Relaxed surfaces of HfC (Fm-3m)

Miller indices refer to the conventional cell with roughly a = 4.6 Å. A slab's termination, or an adsorbate's site, needn't be the most stable one. Unless it was free, the lattice is the bulk crystal's, which may come from another functional.

A (100) slab (4 C and 4 Hf atoms), relaxed in r2SCAN:
8
Lattice="3.2814 0 0 0 3.2814 0 0 0 21.9609" pbc="T T F"
C 1.641 1.641 7.508
Hf 0 0 7.586
C 0 0 9.814
Hf 1.641 1.641 9.839
Hf 0 0 12.122
C 1.641 1.641 12.147
Hf 1.641 1.641 14.375
C 0 0 14.453

A (100) slab with CO added as an adsorbate (17 C, 16 Hf and 1 O atoms), relaxed in r2SCAN with the first 16 atoms held:
34
Lattice="6.5628 0 0 0 6.5628 0 0 0 21.9609" pbc="T T F"
Hf 0 0 6.336
Hf 3.281 0 6.336
C 1.641 1.641 6.258
C 4.922 1.641 6.258
Hf 0 3.281 6.336
Hf 3.281 3.281 6.336
C 1.641 4.922 6.258
C 4.922 4.922 6.258
C 0 0 8.564
C 3.281 0 8.564
Hf 1.641 1.641 8.589
Hf 4.922 1.641 8.589
C 0 3.281 8.564
C 3.281 3.281 8.564
Hf 1.641 4.922 8.589
Hf 4.922 4.922 8.589
Hf 3.281 0 10.827
Hf 0 3.281 10.829
Hf 0 0 10.864
C 1.635 1.647 10.92
C 4.928 1.647 10.92
Hf 3.281 3.281 10.864
C 1.635 4.916 10.92
C 4.928 4.916 10.92
Hf 1.699 1.582 13.104
Hf 4.864 1.582 13.104
Hf 1.699 4.981 13.104
Hf 4.863 4.981 13.104
C 0 0 13.22
C 3.281 0 13.189
C 3.281 3.282 13.22
C 0 3.282 13.367
C 0 3.282 14.681
O 0 3.283 15.862

A (100) slab with CO added as an adsorbate (17 C, 16 Hf and 1 O atoms), relaxed in r2SCAN with the first 16 atoms held:
34
Lattice="6.5628 0 0 0 6.5628 0 0 0 21.9609" pbc="T T F"
Hf 0 0 6.336
Hf 3.281 0 6.336
C 1.641 1.641 6.258
C 4.922 1.641 6.258
Hf 0 3.281 6.336
Hf 3.281 3.281 6.336
C 1.641 4.922 6.258
C 4.922 4.922 6.258
C 0 0 8.564
C 3.281 0 8.564
Hf 1.641 1.641 8.589
Hf 4.922 1.641 8.589
C 0 3.281 8.564
C 3.281 3.281 8.564
Hf 1.641 4.922 8.589
Hf 4.922 4.922 8.589
Hf 3.269 0.01 10.885
C 1.64 1.634 10.915
C 4.918 1.649 10.903
Hf 0.006 3.279 10.872
Hf 3.277 3.281 10.851
C 1.637 4.929 10.888
C 4.927 4.918 10.906
Hf 0.025 6.553 10.889
Hf 4.889 1.675 13.111
Hf 4.896 4.895 13.114
C 6.516 0.024 13.201
Hf 1.679 1.719 13.243
C 0.017 3.278 13.172
C 3.305 3.279 13.216
Hf 1.671 4.869 13.163
C 3.35 6.549 13.169
C 0.685 6.459 14.417
O 0.997 0.862 15.197
